Relaxed structures: WSeTe on ZrSeS

In the stack, the two sheets are strained by up to about 3% to share a cell.

The stack (S7Se16Te9W9Zr7), relaxed in r2SCAN+rVV10:
48
Lattice="10.0737 0 0 -5.0369 8.7241 0 0 0 24.0724" pbc="T T F"
Se 2.16 0.414 7.032
Se 8.634 1.662 7.032
Se 5.037 2.908 7.03
Se 1.439 4.156 7.031
Se -2.157 5.401 7.031
Se 4.317 6.647 7.032
Se 0.719 7.892 7.031
Zr 0.001 -0.001 8.614
Zr 6.474 1.244 8.617
Zr 2.879 2.495 8.616
Zr -0.722 3.74 8.617
Zr 5.758 4.985 8.617
Zr 2.159 6.23 8.619
Zr -1.437 7.479 8.619
S 4.316 0.827 9.98
S 0.725 2.077 9.967
S 7.199 3.326 9.977
S 3.598 4.571 9.981
S 0.002 5.817 9.983
S -3.601 7.057 9.976
S 2.872 8.314 9.974
Te 0.306 2.109 13.585
Te 3.666 2.112 13.573
Te 7.025 2.104 13.575
Te -1.372 5.016 13.57
Te 1.986 5.016 13.57
Te 5.349 5.017 13.57
Te -3.045 7.93 13.577
Te 0.312 7.924 13.568
Te 3.673 7.922 13.579
W 0.311 0.17 15.466
W 3.671 0.172 15.459
W 7.027 0.168 15.461
W -1.372 3.079 15.463
W 1.989 3.08 15.462
W 5.347 3.079 15.459
W -3.048 5.987 15.459
W 0.309 5.986 15.457
W 3.669 5.983 15.46
Se 0.309 2.11 17.1
Se 3.668 2.109 17.097
Se 7.024 2.107 17.098
Se -1.37 5.018 17.097
Se 1.987 5.018 17.097
Se 5.347 5.016 17.097
Se -3.046 7.925 17.098
Se 0.309 7.924 17.096
Se 3.667 7.923 17.099
